Relaxed structures: amorphous Al75Y25 oxide

A learned potential made each cell by melting and quenching, and DFT then relaxed it at 0 K.

A cell of the glass, with its volume free (Al30O60Y10), relaxed in r2SCAN+rVV10:
100
Lattice="10.5375 0 0 0 10.5375 0 0 0 10.5375" pbc="T T T"
O 4.63 3.399 0.167
Y 0.688 0.87 0.324
Al 2.898 3.542 0.386
O 10.493 5.458 0.461
O 4.841 0.585 0.648
O 7.025 2.579 0.559
Al 1.437 6.427 0.586
O 7.283 9.236 0.783
O 2.812 5.304 0.865
Al 3.662 9.881 0.955
Al 8.872 8.601 1.119
O 5.578 6.247 1.321
O 1.908 2.515 1.386
O 1.95 9.877 1.38
O 8.578 6.945 1.62
O 8.524 1.044 1.729
O 7.618 4.717 1.799
Al 9.377 5.298 1.953
Al 8.058 2.926 2.081
O 9.776 3.502 2.096
Al 4.126 5.635 2.077
O 1.108 7.143 2.207
O 4.425 9.227 2.387
Al 6.943 6.391 2.509
Al 1.094 8.881 2.497
O 9.842 9.229 2.535
Y 6.342 10.19 2.494
Al 0.85 2.953 2.727
O 0.309 1.241 3.066
O 4.254 4.263 3.167
O 3.409 6.761 3.282
Al 9.368 0.304 3.351
O 1.281 4.563 3.388
O 7.028 8.047 3.428
O 5.455 1.5 3.669
Al 3.704 8.443 3.711
O 9.109 5.586 3.762
O 7.875 2.9 3.909
Al 1.728 6.196 3.852
O 2.104 9.112 3.934
Al 4.248 2.712 3.978
O 5.989 5.907 4.003
O 7.758 0.224 4.119
O 2.502 2.454 4.17
Y 9.207 7.78 4.42
Al 6.898 1.636 4.724
Al 9.012 4.078 4.706
Y 1.609 0.551 4.836
Al 4.551 5.187 4.881
O 10.086 9.973 4.912
O 0.658 7.002 5.041
Al 6.212 7.391 5.006
Al 1.733 3.818 5.141
O 4.797 8.569 5.081
O 10.533 3.309 5.223
O 2.705 5.385 5.294
O 4.798 3.491 5.538
O 7.728 7.419 5.924
O 3.387 0.299 6.079
O 8.351 4.161 6.329
O 5.229 6.267 6.264
O 6.446 1.589 6.431
Al 4.223 9.392 6.567
Al 10.005 10.304 6.642
O 0.698 0.999 6.836
O 2.164 3.239 6.785
O 8.676 0.808 7.029
Al 5.413 2.851 7.104
Y 1.373 6.976 7.107
Y 7.574 5.833 7.428
O 10.531 8.825 7.449
Y 9.668 2.745 7.49
O 3.006 8.454 7.506
Al 7.087 0.217 7.637
O 5.572 9.727 7.581
Y 2.647 1.331 7.883
Al 4.765 5.806 7.894
O 5.787 4.32 8.011
O 0.423 4.942 8.107
Al 2.042 4.246 8.173
O 3.082 5.617 8.167
O 4.651 1.979 8.441
O 7.9 9.254 8.363
O 9.15 6.867 8.764
Al 9.432 8.587 8.813
O 5.935 6.623 8.956
O 8.385 4.403 9.155
Al 2.509 8.768 9.213
O 6.844 0.906 9.31
O 2.086 3.061 9.43
Al 9.801 5.385 9.391
O 2.009 10.459 9.387
O 9.628 1.709 9.637
Y 6.06 8.744 9.554
O 1.49 7.405 9.661
Al 5.419 1.845 10.104
O 3.932 8.712 10.214
Y 6.434 4.72 10.383
O 9.898 9.229 10.393
Al 8.139 1.31 10.453
